Relaxed structures from a DFT study of these cases:
- the reaction O-H* + Ru(EtCp)2 → O-Ru(EtCp)* + EtCpH (Ru(EtCp)2 = bis(ethylcyclopentadienyl)ruthenium) at a full inhibitor layer of acetic acid (bound by AcOH + OH* → C2H3O2* + H2O; 4.5 per nm²), less one molecule per cell, on hydroxylated monoclinic ZrO2(-111), with 4.5 bridging OH per nm²
- bis(ethylcyclopentadienyl)ruthenium adsorbed on a full inhibitor layer of acetic acid (bound by AcOH + OH* → C2H3O2* + H2O; 4.5 per nm²), less one molecule per cell, on hydroxylated monoclinic ZrO2(-111), with 4.5 bridging OH per nm²
- bis(ethylcyclopentadienyl)ruthenium adsorbed on a full inhibitor layer of acetic acid (bound by AcOH + OH* → C2H3O2* + H2O; 4.5 per nm²) on hydroxylated monoclinic ZrO2(-111), with 4.5 bridging OH per nm²

They can include metastable forms and reference structures, such as a clean host or a free molecule. Learned potentials proposed many of the starting structures, and made any amorphous part.

A slab (C24H40O83RuZr36), relaxed in r2SCAN+rVV10 with the first 45 atoms held:
184
Lattice="11.9703 0 0 -4.9808 11.1149 0 0 0 30" pbc="T T F"
H 0.136 2.003 6.001
H 6.455 5.707 6.001
H 0.808 9.414 6
H 7.439 2.711 6.131
H 1.79 6.416 6.131
H -3.862 10.115 6.135
O -0.314 2.757 6.399
O 6.005 6.461 6.4
O 0.357 10.167 6.4
O 7.946 3.331 6.665
O 2.297 7.037 6.664
O -3.355 10.739 6.665
O 10.665 0.424 7.316
O 5.014 4.129 7.315
O -0.636 7.834 7.316
O 4.149 0.677 7.63
O 8.146 0.699 7.563
Zr 9.684 2.355 7.648
O -1.501 4.382 7.631
O 2.496 4.404 7.561
Zr 4.033 6.059 7.648
O -3.155 8.109 7.562
O 4.819 8.087 7.63
Zr -1.617 9.764 7.648
Zr 3.741 2.632 8.046
Zr -1.91 6.337 8.046
Zr 4.411 10.042 8.046
Zr 6.226 0.108 8.101
Zr 0.575 3.813 8.1
Zr 6.894 7.518 8.101
O 1.751 2.014 8.175
O 8.07 5.719 8.178
O 2.42 9.424 8.178
Zr 0.501 0.4 8.405
Zr 6.821 4.106 8.405
Zr 1.17 7.811 8.405
O 5.89 2.14 8.743
O 0.24 5.845 8.743
O 6.559 9.55 8.743
O -0.659 2.231 9.026
O 5.661 5.936 9.027
O 0.01 9.641 9.027
O 8.57 3.07 9.241
O 2.919 6.775 9.241
O -2.731 10.48 9.241
O 3.803 3 9.985
O -1.847 6.722 9.982
O 4.467 10.437 9.983
O 6.684 0.186 10.326
O 1.025 3.901 10.31
O 7.343 7.598 10.305
O 0.242 0.322 10.539
O 6.563 4.015 10.541
O 0.913 7.723 10.546
Zr 5.56 2.028 10.848
Zr -0.091 5.742 10.856
Zr 6.205 9.451 10.864
O -1.412 4.177 11.035
O 4.913 7.869 11.038
O 4.254 0.461 11.052
Zr -0.282 2.337 11.165
Zr 6.062 6.037 11.15
Zr 0.399 9.737 11.175
Zr -2.678 10.953 11.241
Zr 8.612 3.579 11.272
Zr 2.973 7.241 11.272
O 9.743 1.751 11.444
O 4.097 5.434 11.405
O -1.553 9.137 11.431
Zr 8.452 0.149 11.591
Zr 2.781 3.883 11.559
Zr -2.888 7.545 11.566
O 1.81 1.87 11.851
O 8.103 5.581 11.879
O 2.476 9.258 11.886
O 7.307 1.997 12.103
O 1.642 5.694 12.114
O -3.991 9.402 12.06
O 4.564 2.933 12.444
O -1.125 6.611 12.441
O 5.188 10.305 12.443
O -0.171 2.89 13.175
O 6.109 6.503 13.165
O 0.473 10.189 13.207
O -2.315 11.068 13.435
O 8.906 3.703 13.495
O 3.297 7.312 13.462
O 2.458 3.764 13.631
O 8.076 0.023 13.697
O -3.193 7.501 13.668
Zr 1.537 1.786 13.948
O 0.228 0.245 14.015
Zr 2.251 9.116 14.008
Zr 7.748 5.539 14.169
O 0.878 7.599 14.238
Zr -3.607 9.501 14.24
Zr 7.715 2.02 14.267
Zr 4.542 3.3 14.394
O 6.571 3.831 14.408
Zr 2.059 5.73 14.38
Zr -1.116 7.05 14.379
Zr 5.26 10.741 14.455
O 6.476 8.893 14.617
O 5.758 1.454 14.685
O 9.807 1.639 14.666
Zr -1.356 3.656 14.686
O 0.067 5.234 14.727
Zr -0.638 11.014 14.711
Zr 5.081 7.286 14.751
O 4.111 5.285 14.879
O -1.591 9.053 14.984
O 3.28 1.76 15.103
O -2.369 5.535 15.136
O 4.005 9.161 15.087
O 6.659 6.278 15.73
O 0.572 2.725 15.797
O 1.211 9.969 15.778
O -3.654 10.415 16.23
O 2.037 4.331 16.337
O 2.395 7.011 16.261
O 8.008 1.993 16.488
C 1.15 3.522 16.641
H 6.376 3.566 16.619
O 6.153 10.935 16.562
O 9.837 3.258 16.73
H 6.969 8.349 16.832
C 0.84 10.458 16.901
C -4.622 10.845 16.939
O 4.479 7.229 16.966
O -0.296 10.98 16.976
C 9.016 2.389 17.14
C 3.23 7.072 17.19
C 6.195 3.952 17.607
H -2.654 8.639 17.623
H 3.979 4.128 17.661
H -2.741 6.887 17.664
C 7.296 7.912 17.762
H 2.75 10.062 17.771
Ru 6.121 6.095 17.862
C 0.675 3.498 18.065
C -3.202 7.797 18.073
C 1.769 10.43 18.066
C 4.935 4.268 18.151
H 0.156 4.443 18.248
C 0.742 0.118 18.339
H 1.589 0.804 18.297
H 9.631 0.779 18.344
H -0.006 2.678 18.25
H 6.826 0.332 18.448
H 8.294 4.284 18.384
C 9.239 1.787 18.499
C 7.229 4.39 18.508
C 2.732 6.969 18.597
H 1.537 3.453 18.734
H 1.784 7.497 18.678
H 2.532 5.914 18.799
H -0.535 8.358 18.804
H -0.089 0.556 18.887
H 1.346 9.812 18.857
H -3.896 10.339 18.864
H 8.297 1.717 19.041
C 6.59 8.04 18.972
H 9.955 2.37 19.075
H 5.617 8.51 19.061
H 3.459 7.34 19.316
C 5.169 4.922 19.411
C -3.157 7.854 19.574
C 6.58 4.938 19.657
C -0.765 8.576 19.85
H -1.045 9.63 19.904
H 4.419 5.253 20.115
C 7.567 8.025 20.059
H -1.568 6.631 20.266
C -1.897 7.678 20.349
H 0.141 8.426 20.44
H 8.217 5.613 20.843
C 7.221 5.191 20.977
H 7.32 8.115 21.11
H 7.926 3.151 21.227
H -2.089 7.858 21.411
H 6.64 5.921 21.545
C 7.314 3.878 21.763
H 6.326 3.437 21.909
H 7.763 4.045 22.744

A slab (C17H30O83RuZr36), relaxed in r2SCAN+rVV10 with the first 45 atoms held:
167
Lattice="11.9703 0 0 -4.9808 11.1149 0 0 0 30" pbc="T T F"
H 0.136 2.003 6.001
H 6.455 5.707 6.001
H 0.808 9.414 6
H 7.439 2.711 6.131
H 1.79 6.416 6.131
H -3.862 10.115 6.135
O -0.314 2.757 6.399
O 6.005 6.461 6.4
O 0.357 10.167 6.4
O 7.946 3.331 6.665
O 2.297 7.037 6.664
O -3.355 10.739 6.665
O 10.665 0.424 7.316
O 5.014 4.129 7.315
O -0.636 7.834 7.316
O 4.149 0.677 7.63
O 8.146 0.699 7.563
Zr 9.684 2.355 7.648
O -1.501 4.382 7.631
O 2.496 4.404 7.561
Zr 4.033 6.059 7.648
O -3.155 8.109 7.562
O 4.819 8.087 7.63
Zr -1.617 9.764 7.648
Zr 3.741 2.632 8.046
Zr -1.91 6.337 8.046
Zr 4.411 10.042 8.046
Zr 6.226 0.108 8.101
Zr 0.575 3.813 8.1
Zr 6.894 7.518 8.101
O 1.751 2.014 8.175
O 8.07 5.719 8.178
O 2.42 9.424 8.178
Zr 0.501 0.4 8.405
Zr 6.821 4.106 8.405
Zr 1.17 7.811 8.405
O 5.89 2.14 8.743
O 0.24 5.845 8.743
O 6.559 9.55 8.743
O -0.659 2.231 9.026
O 5.661 5.936 9.027
O 0.01 9.641 9.027
O 8.57 3.07 9.241
O 2.919 6.775 9.241
O -2.731 10.48 9.241
O 3.802 3.003 9.992
O -1.848 6.729 9.98
O 4.466 10.432 9.982
O 6.685 0.18 10.329
O 1.032 3.898 10.311
O 7.34 7.6 10.302
O 0.248 0.325 10.539
O 6.563 4.013 10.541
O 0.917 7.721 10.547
Zr 5.552 2.033 10.862
Zr -0.089 5.74 10.858
Zr 6.206 9.45 10.865
O -1.409 4.181 11.031
O 4.257 0.457 11.056
Zr 6.063 6.034 11.142
O 4.908 7.873 11.05
Zr -0.275 2.34 11.151
Zr 0.406 9.734 11.169
Zr -2.674 10.947 11.241
Zr 8.615 3.578 11.268
Zr 2.971 7.225 11.278
O 9.744 1.755 11.427
O 4.095 5.427 11.4
O -1.548 9.139 11.429
Zr 8.456 0.155 11.587
Zr 2.79 3.88 11.585
Zr -2.889 7.555 11.563
O 1.822 1.867 11.857
O 8.106 5.588 11.874
O 2.486 9.241 11.9
O 7.311 1.994 12.097
O 1.634 5.683 12.118
O -3.99 9.408 12.062
O -1.136 6.62 12.438
O 5.208 10.343 12.435
O 4.561 2.916 12.475
O 6.078 6.481 13.138
O -0.154 2.874 13.154
O 0.483 10.191 13.203
O -2.321 11.055 13.441
O 8.922 3.695 13.474
O 3.29 7.259 13.499
O 8.074 0.028 13.69
O 2.501 3.794 13.686
O -3.207 7.504 13.673
Zr 1.545 1.779 13.945
Zr 2.238 9.107 14.008
Zr 7.74 5.531 14.132
O 0.266 0.23 14.151
O 0.857 7.603 14.234
Zr 7.731 2.025 14.258
O 6.582 3.821 14.329
Zr -3.608 9.495 14.281
Zr 2.014 5.728 14.44
Zr -1.141 7.051 14.377
Zr 4.572 3.28 14.462
O 6.44 8.88 14.507
Zr 5.245 10.746 14.45
O 9.826 1.64 14.642
O 5.776 1.447 14.717
Zr -1.34 3.653 14.668
O 0.047 5.243 14.674
Zr 5.1 7.346 14.726
Zr -0.633 11.005 14.698
O -1.594 9.069 14.983
O 3.274 1.737 15.126
O 4.127 5.247 15.093
O -2.382 5.523 15.117
O 3.981 9.178 15.072
O 0.555 2.701 15.71
O 6.589 6.242 15.672
O 1.207 9.963 15.799
O 2.313 6.975 16.259
O 1.86 4.362 16.448
O -3.86 9.986 16.4
O 8.099 2.059 16.463
C 1.204 3.338 16.645
O 5.993 10.734 16.579
O 9.962 3.264 16.743
H 5.96 2.365 16.935
O 4.419 7.256 16.934
C 0.817 10.481 16.903
Ru 5.222 5.191 16.994
O -0.326 10.995 16.951
C 9.088 2.447 17.148
C 7.088 10.349 17.062
C 3.167 7.095 17.171
C 5.779 3.223 17.56
H 7.753 4.316 17.638
H 2.68 10.047 17.863
H 1.686 1.785 17.987
C 1.103 2.711 18.001
C 6.744 4.193 18.001
H 3.611 3.009 18.064
C 1.73 10.53 18.079
H 0.064 2.439 18.179
C 4.53 3.553 18.193
H 6.878 0.468 18.305
H 9.467 0.859 18.483
C 9.212 1.919 18.548
C 2.653 7.158 18.578
H 1.857 7.9 18.618
C 7.203 10.262 18.561
H 1.477 3.37 18.781
H 2.198 6.196 18.818
C 6.118 5.113 18.901
H 7.525 6.691 18.924
H 6.789 9.296 18.862
H 1.242 10.084 18.946
H -3.726 10.301 18.873
C 4.741 4.698 19.008
H 6.619 11.044 19.044
H 8.256 2.012 19.065
H 9.982 2.45 19.102
H 3.437 7.401 19.29
H 3.991 5.191 19.607
C 6.785 6.25 19.599
H 6.045 7.031 19.806
H 8.218 5.055 20.704
C 7.46 5.815 20.902
H 7.947 6.659 21.395
H 6.735 5.387 21.596

A slab (C24H40O83RuZr36), relaxed in r2SCAN+rVV10 with the first 45 atoms held:
184
Lattice="11.9703 0 0 -4.9808 11.1149 0 0 0 30" pbc="T T F"
H 0.136 2.003 6.001
H 6.455 5.707 6.001
H 0.808 9.414 6
H 7.439 2.711 6.131
H 1.79 6.416 6.131
H -3.862 10.115 6.135
O -0.314 2.757 6.399
O 6.005 6.461 6.4
O 0.357 10.167 6.4
O 7.946 3.331 6.665
O 2.297 7.037 6.664
O -3.355 10.739 6.665
O 10.665 0.424 7.316
O 5.014 4.129 7.315
O -0.636 7.834 7.316
O 4.149 0.677 7.63
O 8.146 0.699 7.563
Zr 9.684 2.355 7.648
O -1.501 4.382 7.631
O 2.496 4.404 7.561
Zr 4.033 6.059 7.648
O -3.155 8.109 7.562
O 4.819 8.087 7.63
Zr -1.617 9.764 7.648
Zr 3.741 2.632 8.046
Zr -1.91 6.337 8.046
Zr 4.411 10.042 8.046
Zr 6.226 0.108 8.101
Zr 0.575 3.813 8.1
Zr 6.894 7.518 8.101
O 1.751 2.014 8.175
O 8.07 5.719 8.178
O 2.42 9.424 8.178
Zr 0.501 0.4 8.405
Zr 6.821 4.106 8.405
Zr 1.17 7.811 8.405
O 5.89 2.14 8.743
O 0.24 5.845 8.743
O 6.559 9.55 8.743
O -0.659 2.231 9.026
O 5.661 5.936 9.027
O 0.01 9.641 9.027
O 8.57 3.07 9.241
O 2.919 6.775 9.241
O -2.731 10.48 9.241
O 3.8 2.997 9.989
O -1.848 6.723 9.98
O 4.459 10.426 9.987
O 6.685 0.19 10.327
O 1.028 3.892 10.312
O 7.339 7.599 10.31
O 0.244 0.323 10.537
O 6.566 4.014 10.544
O 0.915 7.722 10.546
Zr 5.558 2.03 10.855
Zr -0.09 5.742 10.86
Zr 6.201 9.456 10.875
O -1.403 4.176 11.048
O 4.255 0.461 11.057
O 4.912 7.872 11.067
Zr -0.274 2.333 11.156
Zr 6.054 6.039 11.155
Zr 0.407 9.742 11.162
Zr -2.679 10.946 11.248
Zr 8.621 3.556 11.254
Zr 2.967 7.227 11.271
O 9.739 1.75 11.412
O 4.092 5.425 11.389
O -1.547 9.141 11.415
Zr 8.453 0.158 11.606
Zr 2.78 3.876 11.575
Zr -2.879 7.576 11.557
O 1.811 1.854 11.862
O 8.126 5.577 11.864
O 2.481 9.255 11.881
O 7.307 1.998 12.118
O 1.64 5.683 12.111
O -3.994 9.413 12.065
O -1.121 6.631 12.438
O 5.213 10.372 12.447
O 4.556 2.921 12.455
O -0.196 2.798 13.179
O 6.102 6.44 13.166
O 0.467 10.195 13.194
O 8.939 3.669 13.464
O 3.298 7.285 13.46
O -2.338 11.029 13.456
O 8.076 0.034 13.71
O 2.456 3.751 13.659
O -3.187 7.501 13.657
Zr 1.542 1.754 13.958
Zr 7.82 5.485 14.018
Zr 2.242 9.101 13.988
O 0.26 0.204 14.242
O 0.876 7.587 14.234
Zr 7.716 2.055 14.307
O 6.564 3.873 14.344
Zr -3.641 9.465 14.319
Zr 4.556 3.293 14.409
Zr 2.055 5.714 14.43
Zr -1.114 7.048 14.381
O 6.398 8.843 14.453
Zr 5.227 10.73 14.485
O 5.782 1.461 14.721
Zr -1.32 3.644 14.704
O 0.063 5.226 14.688
Zr 5.038 7.295 14.743
Zr -0.63 10.993 14.712
O 9.751 1.626 14.812
O 4.132 5.255 14.902
O -1.599 9.069 15.022
O 3.283 1.724 15.118
O -2.365 5.507 15.078
O 3.969 9.141 15.08
O 0.573 2.716 15.718
O 6.818 6.398 15.676
O 1.186 9.926 15.715
O 2.425 6.954 16.24
O 1.961 4.327 16.411
O 7.954 2.687 16.465
H 6.67 5.923 16.498
O -3.976 9.714 16.47
C 1.227 3.36 16.645
O 5.922 10.572 16.601
O 10.041 3.432 16.802
C 0.984 10.519 16.834
O 4.527 7.131 16.933
O -0.13 11.058 17.008
C 6.898 9.939 17.082
C 8.933 2.991 17.212
C 3.299 6.978 17.16
H 7.578 0.456 17.624
H 2.854 9.824 17.595
C 2.118 10.601 17.797
C 1.067 2.825 18.027
H 0.104 2.328 18.122
H 1.86 2.089 18.19
H -2.07 8.368 18.264
H 6.088 8.473 18.326
C 6.727 9.353 18.452
H -2.694 10.994 18.533
C 2.826 6.821 18.574
C 8.785 2.801 18.695
H 3.75 3.339 18.72
H 2.516 5.78 18.696
H -0.767 7.273 18.73
H 1.946 7.443 18.743
H 5.783 1.614 18.824
H 1.187 3.609 18.774
H 1.768 10.577 18.827
H 9.115 1.785 18.938
H 7.674 9.052 18.89
H 7.748 2.905 19.007
H -0.125 9.669 19.017
C -1.475 8.014 19.11
H 6.206 10.053 19.105
H 9.426 3.498 19.232
H 3.612 7.055 19.288
C 4.235 2.996 19.622
C -2.614 10.988 19.611
C 5.332 2.087 19.682
H -2.144 7.513 19.814
C -0.741 9.184 19.772
H 0.762 1.286 20.294
C -1.679 10.195 20.351
C 1.564 0.607 20.54
H -0.072 8.823 20.56
Ru 3.637 1.223 20.743
H 7.115 0.341 20.811
C 3.909 3.376 20.96
C 5.702 1.901 21.054
H 3.123 4.054 21.257
C 6.876 1.115 21.547
H 7.75 1.778 21.578
C -1.902 10.463 21.738
C 4.812 2.704 21.84
C 2.011 0.288 21.858
H -1.361 10.01 22.555
H 1.607 0.681 22.778
C 6.681 0.478 22.916
H 4.821 2.79 22.916
H 0.846 10.915 22.9
H 2.588 11.031 23.213
H 6.494 1.231 23.683
